Relaxed crystal structures

KH4F5 (I41/a), relaxed in PBE:
{"group": "I4_1/a", "origin": 1, "cell": {"a": 6.428, "c": 13.333}, "sites": [["K", "4b", 0, 0, 0.5], ["F", "4a", 0, 0, 0], ["F", "16f", 0.2726, 0.1846, 0.0948], ["H", "16f", 0.1636, 0.1093, 0.0586]]}

KBF4 (F-43m), relaxed in PBE:
{"group": "F-43m", "cell": {"a": 7.396}, "sites": [["B", "4a", 0, 0, 0], ["K", "4b", 0.5, 0.5, 0.5], ["F", "16e", 0.1102, 0.1102, 0.1102]]}

KB2F7 (C2), relaxed in PBE:
{"group": "C2", "cell": {"a": 10.504, "b": 5.986, "c": 7.018, "beta": 115.71}, "sites": [["K", "2b", 0, 0.471, 0.5], ["F", "2a", 0, 0.0742, 0], ["B", "4c", 0.0991, -0.0336, 0.2196], ["F", "4c", 1.0318, 0.7759, 0.238], ["F", "4c", 0.1075, 0.1314, 0.3621], ["F", "4c", 0.2255, 0.9273, 0.211]]}

KBe2F5 (P321), relaxed in PBE:
{"group": "P321", "cell": {"a": 4.658, "c": 6.187}, "sites": [["K", "1b", 0, 0, 0.5], ["Be", "2d", "1/3", "2/3", 0.0957], ["F", "2d", "1/3", "2/3", 0.3393], ["F", "3e", 0.3737, 0, 0]]}

KB2F7 (P-421m), relaxed in PBE:
{"group": "P-42_1m", "cell": {"a": 8.003, "c": 4.679}, "sites": [["K", "2a", 0, 0, 0], ["F", "2c", 0, 0.5, 0.2777], ["B", "4e", 0.1298, 0.6298, 0.4044], ["F", "4e", 0.1975, 0.6975, 0.1584], ["F", "8f", 0.242, 0.5374, 0.5601]]}

KB2F7 (P21212), relaxed in PBE:
{"group": "P2_12_12", "cell": {"a": 7.108, "b": 9.461, "c": 5.975}, "sites": [["K", "2a", 0, 0, 0.2521], ["F", "2b", 0, 0.5, 0.1482], ["B", "4c", 0.1581, 0.5951, 0.2566], ["F", "4c", 0.2922, 0.6017, 0.0902], ["F", "4c", 0.2176, 0.5251, 0.4458], ["F", "4c", 0.073, 0.7229, 0.2997]]}

KPF6 (R-3m), relaxed in PBE:
{"group": "R-3m", "cell": {"a": 7.472, "c": 7.262}, "sites": [["K", "3a", 0, 0, 0], ["P", "3b", 0, 0, 0.5], ["F", "18h", 0.103, 0.897, 0.6311]]}
